Relaxed structures from a DFT study of CCHCO adsorbed on Ru(10-15)

They can include metastable forms and reference structures, such as a clean host or a free molecule. Learned potentials proposed many of the starting structures, and made any amorphous part.

A slab (C3HORu80), relaxed in rev-vdW-DF2 with the first 40 atoms held:
85
Lattice="12.5651 0 0 -1.1695 10.7792 0 0 0 22.5" pbc="T T F"
Ru 6.883 0.747 6
Ru 6.591 3.442 6
Ru 6.299 6.136 6
Ru 6.006 8.831 6
Ru 0.308 0.034 6.134
Ru 0.016 2.728 6.134
Ru -0.276 5.423 6.134
Ru -0.569 8.118 6.134
Ru 4.544 1.856 6.804
Ru 4.252 4.551 6.804
Ru 3.96 7.246 6.804
Ru 3.667 9.941 6.804
Ru 10.535 1.143 6.937
Ru 10.242 3.838 6.937
Ru 9.95 6.533 6.937
Ru 9.657 9.227 6.937
Ru 2.498 0.271 7.607
Ru 2.205 2.966 7.607
Ru 1.913 5.661 7.607
Ru 1.621 8.355 7.607
Ru 8.196 2.252 7.741
Ru 7.903 4.947 7.741
Ru 7.611 7.642 7.741
Ru 7.318 10.337 7.741
Ru 0.159 1.381 8.411
Ru -0.134 4.075 8.411
Ru -0.426 6.77 8.411
Ru -0.718 9.465 8.411
Ru 6.149 0.667 8.544
Ru 5.857 3.362 8.544
Ru 5.564 6.057 8.544
Ru 5.272 8.752 8.544
Ru 10.385 2.49 9.214
Ru 10.092 5.185 9.214
Ru 9.8 7.88 9.214
Ru 9.508 10.574 9.214
Ru 3.81 1.777 9.348
Ru 3.518 4.471 9.348
Ru 3.225 7.166 9.348
Ru 2.933 9.861 9.348
Ru 8.341 0.9 10.01
Ru 8.044 3.593 10.006
Ru 7.766 6.302 10.02
Ru 7.48 8.985 10.025
Ru 1.765 0.186 10.115
Ru 1.477 2.89 10.118
Ru 1.179 5.579 10.115
Ru 0.889 8.28 10.12
Ru 6.005 2.016 10.796
Ru 5.697 4.698 10.8
Ru 5.403 7.407 10.797
Ru 5.107 10.102 10.798
Ru 11.974 1.301 10.933
Ru 11.685 4.002 10.944
Ru 11.385 6.684 10.943
Ru 11.097 9.381 10.951
Ru 3.033 8.508 11.646
Ru 3.926 0.439 11.652
Ru 9.625 2.404 11.731
Ru 3.63 3.117 11.653
Ru 9.36 5.066 11.69
Ru 3.327 5.82 11.652
Ru 8.75 10.503 11.748
Ru 9.045 7.809 11.833
Ru 1.577 1.531 12.325
Ru 1.267 4.235 12.338
Ru 1.002 6.925 12.316
Ru 0.695 9.621 12.34
Ru 7.548 0.808 12.482
Ru 7.25 3.501 12.471
Ru 7.038 6.129 12.511
Ru 6.732 9.002 12.513
Ru 11.888 2.642 13.081
Ru 11.561 5.368 13.125
Ru 11.344 8.04 13.124
Ru 11.022 10.764 13.087
Ru 5.32 1.942 13.23
Ru 4.989 4.589 13.236
Ru 4.386 10.068 13.232
Ru 4.725 7.33 13.262
C 8.989 7.052 13.744
C 6.594 7.593 13.944
O 10.14 6.653 14.298
C 7.757 6.946 14.485
H 7.74 6.383 15.428

A slab (C3HORu80), relaxed in rev-vdW-DF2 with the first 40 atoms held:
85
Lattice="12.5651 0 0 -1.1695 10.7792 0 0 0 22.5" pbc="T T F"
Ru 6.883 0.747 6
Ru 6.591 3.442 6
Ru 6.299 6.136 6
Ru 6.006 8.831 6
Ru 0.308 0.034 6.134
Ru 0.016 2.728 6.134
Ru -0.276 5.423 6.134
Ru -0.569 8.118 6.134
Ru 4.544 1.856 6.804
Ru 4.252 4.551 6.804
Ru 3.96 7.246 6.804
Ru 3.667 9.941 6.804
Ru 10.535 1.143 6.937
Ru 10.242 3.838 6.937
Ru 9.95 6.533 6.937
Ru 9.657 9.227 6.937
Ru 2.498 0.271 7.607
Ru 2.205 2.966 7.607
Ru 1.913 5.661 7.607
Ru 1.621 8.355 7.607
Ru 8.196 2.252 7.741
Ru 7.903 4.947 7.741
Ru 7.611 7.642 7.741
Ru 7.318 10.337 7.741
Ru 0.159 1.381 8.411
Ru -0.134 4.075 8.411
Ru -0.426 6.77 8.411
Ru -0.718 9.465 8.411
Ru 6.149 0.667 8.544
Ru 5.857 3.362 8.544
Ru 5.564 6.057 8.544
Ru 5.272 8.752 8.544
Ru 10.385 2.49 9.214
Ru 10.092 5.185 9.214
Ru 9.8 7.88 9.214
Ru 9.508 10.574 9.214
Ru 3.81 1.777 9.348
Ru 3.518 4.471 9.348
Ru 3.225 7.166 9.348
Ru 2.933 9.861 9.348
Ru 8.351 0.912 10.02
Ru 8.064 3.595 10.025
Ru 7.756 6.289 10.01
Ru 7.459 8.983 10.006
Ru 1.764 0.189 10.115
Ru 1.474 2.89 10.12
Ru 1.18 5.576 10.115
Ru 0.892 8.28 10.118
Ru 5.988 2.018 10.796
Ru 5.692 4.712 10.798
Ru 5.421 7.405 10.796
Ru 5.112 10.087 10.799
Ru 11.97 1.294 10.943
Ru 11.389 6.69 10.933
Ru 11.101 9.391 10.944
Ru 11.682 3.991 10.951
Ru 3.618 3.118 11.646
Ru 3.911 0.43 11.652
Ru 9.335 5.113 11.748
Ru 3.341 5.828 11.652
Ru 9.04 7.794 11.731
Ru 3.046 8.506 11.653
Ru 8.775 10.456 11.69
Ru 9.63 2.42 11.833
Ru 1.587 1.536 12.316
Ru 1.28 4.231 12.34
Ru 0.992 6.92 12.325
Ru 0.682 9.624 12.338
Ru 7.623 0.739 12.51
Ru 7.316 3.612 12.513
Ru 6.963 6.197 12.482
Ru 6.665 8.89 12.471
Ru 11.929 2.651 13.124
Ru 11.606 5.374 13.087
Ru 11.304 8.032 13.081
Ru 10.977 10.757 13.125
Ru 4.97 4.678 13.232
Ru 4.736 7.331 13.23
Ru 4.404 9.978 13.236
Ru 5.31 1.94 13.262
C 9.574 1.661 13.742
C 7.179 2.201 13.944
O 10.726 1.262 14.297
C 8.342 1.553 14.484
H 8.326 0.987 15.424

A slab (C3HORu80), relaxed in rev-vdW-DF2 with the first 40 atoms held:
85
Lattice="12.5651 0 0 -1.1695 10.7792 0 0 0 22.5" pbc="T T F"
Ru 6.883 0.747 6
Ru 6.591 3.442 6
Ru 6.299 6.136 6
Ru 6.006 8.831 6
Ru 0.308 0.034 6.134
Ru 0.016 2.728 6.134
Ru -0.276 5.423 6.134
Ru -0.569 8.118 6.134
Ru 4.544 1.856 6.804
Ru 4.252 4.551 6.804
Ru 3.96 7.246 6.804
Ru 3.667 9.941 6.804
Ru 10.535 1.143 6.937
Ru 10.242 3.838 6.937
Ru 9.95 6.533 6.937
Ru 9.657 9.227 6.937
Ru 2.498 0.271 7.607
Ru 2.205 2.966 7.607
Ru 1.913 5.661 7.607
Ru 1.621 8.355 7.607
Ru 8.196 2.252 7.741
Ru 7.903 4.947 7.741
Ru 7.611 7.642 7.741
Ru 7.318 10.337 7.741
Ru 0.159 1.381 8.411
Ru -0.134 4.075 8.411
Ru -0.426 6.77 8.411
Ru -0.718 9.465 8.411
Ru 6.149 0.667 8.544
Ru 5.857 3.362 8.544
Ru 5.564 6.057 8.544
Ru 5.272 8.752 8.544
Ru 10.385 2.49 9.214
Ru 10.092 5.185 9.214
Ru 9.8 7.88 9.214
Ru 9.508 10.574 9.214
Ru 3.81 1.777 9.348
Ru 3.518 4.471 9.348
Ru 3.225 7.166 9.348
Ru 2.933 9.861 9.348
Ru 8.35 0.902 10.011
Ru 8.047 3.594 10.017
Ru 7.742 6.299 9.993
Ru 7.471 8.983 10.014
Ru 1.77 0.195 10.111
Ru 1.476 2.889 10.114
Ru 1.183 5.58 10.116
Ru 0.889 8.279 10.116
Ru 5.998 2.006 10.798
Ru 5.712 4.711 10.796
Ru 5.42 7.401 10.797
Ru 5.118 10.107 10.796
Ru 11.969 1.295 10.938
Ru 11.675 4.009 10.949
Ru 11.09 9.38 10.943
Ru 11.402 6.689 10.962
Ru 3.933 0.427 11.638
Ru 3.638 3.116 11.642
Ru 3.345 5.813 11.636
Ru 3.054 8.514 11.639
Ru 9.628 2.402 11.736
Ru 9.359 5.043 11.722
Ru 8.754 10.477 11.747
Ru 9.074 7.828 11.794
Ru 1.572 1.544 12.321
Ru 1.293 4.22 12.332
Ru 1.031 6.92 12.317
Ru 0.753 9.66 12.325
Ru 7.553 0.817 12.474
Ru 7.238 3.476 12.473
Ru 6.647 8.934 12.475
Ru 6.92 6.194 12.586
Ru 11.896 2.639 13.086
Ru 11.612 5.375 13.144
Ru 11.418 8.059 13.127
Ru 11.017 10.754 13.087
Ru 5.314 1.932 13.235
Ru 5.013 4.625 13.233
C 8.806 6.381 13.197
Ru 4.721 7.332 13.233
Ru 4.433 10.023 13.234
C 9.656 5.985 14.292
C 10.705 6.928 14.665
H 9.302 5.261 15.039
O 11.28 7.119 15.733

A slab (C3HORu80), relaxed in rev-vdW-DF2 with the first 40 atoms held:
85
Lattice="12.5651 0 0 -1.1695 10.7792 0 0 0 22.5" pbc="T T F"
Ru 6.883 0.747 6
Ru 6.591 3.442 6
Ru 6.299 6.136 6
Ru 6.006 8.831 6
Ru 0.308 0.034 6.134
Ru 0.016 2.728 6.134
Ru -0.276 5.423 6.134
Ru -0.569 8.118 6.134
Ru 4.544 1.856 6.804
Ru 4.252 4.551 6.804
Ru 3.96 7.246 6.804
Ru 3.667 9.941 6.804
Ru 10.535 1.143 6.937
Ru 10.242 3.838 6.937
Ru 9.95 6.533 6.937
Ru 9.657 9.227 6.937
Ru 2.498 0.271 7.607
Ru 2.205 2.966 7.607
Ru 1.913 5.661 7.607
Ru 1.621 8.355 7.607
Ru 8.196 2.252 7.741
Ru 7.903 4.947 7.741
Ru 7.611 7.642 7.741
Ru 7.318 10.337 7.741
Ru 0.159 1.381 8.411
Ru -0.134 4.075 8.411
Ru -0.426 6.77 8.411
Ru -0.718 9.465 8.411
Ru 6.149 0.667 8.544
Ru 5.857 3.362 8.544
Ru 5.564 6.057 8.544
Ru 5.272 8.752 8.544
Ru 10.385 2.49 9.214
Ru 10.092 5.185 9.214
Ru 9.8 7.88 9.214
Ru 9.508 10.574 9.214
Ru 3.81 1.777 9.348
Ru 3.518 4.471 9.348
Ru 3.225 7.166 9.348
Ru 2.933 9.861 9.348
Ru 8.352 0.906 9.999
Ru 8.056 3.611 10.004
Ru 7.761 6.299 10.002
Ru 7.467 8.991 10.009
Ru 1.761 0.199 10.115
Ru 1.475 2.885 10.121
Ru 1.179 5.569 10.078
Ru 0.891 8.265 10.12
Ru 6.008 2.017 10.794
Ru 5.699 4.715 10.795
Ru 5.404 7.411 10.805
Ru 5.124 10.115 10.811
Ru 11.966 1.299 10.927
Ru 11.68 3.998 10.935
Ru 11.391 6.682 10.925
Ru 11.084 9.401 10.926
Ru 3.91 0.452 11.64
Ru 3.631 3.122 11.645
Ru 9.622 2.417 11.744
Ru 9.339 5.109 11.74
Ru 3.326 5.833 11.659
Ru 3.065 8.508 11.676
Ru 8.751 10.498 11.746
Ru 9.02 7.796 11.756
Ru 1.555 1.557 12.328
Ru 1.287 4.247 12.318
Ru 0.951 6.915 12.385
Ru 0.714 9.649 12.393
Ru 7.609 0.873 12.458
Ru 7.253 3.524 12.467
Ru 6.957 6.219 12.473
Ru 6.691 8.91 12.473
Ru 12.136 0.013 13.087
Ru 11.887 2.653 13.077
Ru 11.574 5.293 13.094
Ru 11.141 8.008 13.076
Ru 5.335 1.96 13.226
Ru 5.022 4.638 13.227
Ru 4.772 7.307 13.26
Ru 4.456 10.063 13.263
C 2.677 9.28 13.527
C 0.697 7.974 14.136
C 1.583 9.084 14.408
O -0.377 7.772 14.861
H 1.436 9.7 15.304

A slab (C3HORu80), relaxed in rev-vdW-DF2 with the first 40 atoms held:
85
Lattice="12.5651 0 0 -1.1695 10.7792 0 0 0 22.5" pbc="T T F"
Ru 6.883 0.747 6
Ru 6.591 3.442 6
Ru 6.299 6.136 6
Ru 6.006 8.831 6
Ru 0.308 0.034 6.134
Ru 0.016 2.728 6.134
Ru -0.276 5.423 6.134
Ru -0.569 8.118 6.134
Ru 4.544 1.856 6.804
Ru 4.252 4.551 6.804
Ru 3.96 7.246 6.804
Ru 3.667 9.941 6.804
Ru 10.535 1.143 6.937
Ru 10.242 3.838 6.937
Ru 9.95 6.533 6.937
Ru 9.657 9.227 6.937
Ru 2.498 0.271 7.607
Ru 2.205 2.966 7.607
Ru 1.913 5.661 7.607
Ru 1.621 8.355 7.607
Ru 8.196 2.252 7.741
Ru 7.903 4.947 7.741
Ru 7.611 7.642 7.741
Ru 7.318 10.337 7.741
Ru 0.159 1.381 8.411
Ru -0.134 4.075 8.411
Ru -0.426 6.77 8.411
Ru -0.718 9.465 8.411
Ru 6.149 0.667 8.544
Ru 5.857 3.362 8.544
Ru 5.564 6.057 8.544
Ru 5.272 8.752 8.544
Ru 10.385 2.49 9.214
Ru 10.092 5.185 9.214
Ru 9.8 7.88 9.214
Ru 9.508 10.574 9.214
Ru 3.81 1.777 9.348
Ru 3.518 4.471 9.348
Ru 3.225 7.166 9.348
Ru 2.933 9.861 9.348
Ru 8.35 0.904 10.011
Ru 8.057 3.602 10.024
Ru 7.747 6.301 9.999
Ru 7.474 8.984 10.021
Ru 1.768 0.195 10.112
Ru 1.477 2.885 10.111
Ru 1.18 5.582 10.121
Ru 0.891 8.277 10.11
Ru 6 2.01 10.797
Ru 5.711 4.712 10.795
Ru 5.415 7.406 10.796
Ru 5.117 10.109 10.796
Ru 11.966 1.294 10.934
Ru 11.674 3.982 10.898
Ru 11.098 9.373 10.947
Ru 11.411 6.687 10.963
Ru 3.931 0.429 11.634
Ru 3.636 3.113 11.639
Ru 3.337 5.816 11.638
Ru 3.051 8.521 11.638
Ru 9.637 2.406 11.738
Ru 8.751 10.486 11.743
Ru 9.364 5.057 11.762
Ru 9.073 7.843 11.788
Ru 1.565 1.546 12.32
Ru 1.298 4.227 12.328
Ru 1.043 6.939 12.331
Ru 0.725 9.628 12.314
Ru 7.554 0.82 12.474
Ru 7.234 3.474 12.473
Ru 6.639 8.938 12.478
Ru 6.88 6.2 12.578
Ru 11.898 2.654 13.088
Ru 11.011 10.764 13.09
Ru 5.31 1.933 13.233
Ru 4.999 4.622 13.232
Ru 11.693 5.346 13.164
C 8.743 6.428 13.201
Ru 4.704 7.337 13.236
Ru 11.393 8.123 13.15
Ru 4.431 10.03 13.234
C 9.575 5.769 14.163
C 10.825 6.477 14.519
H 9.182 4.987 14.82
O 11.021 7.546 15.178
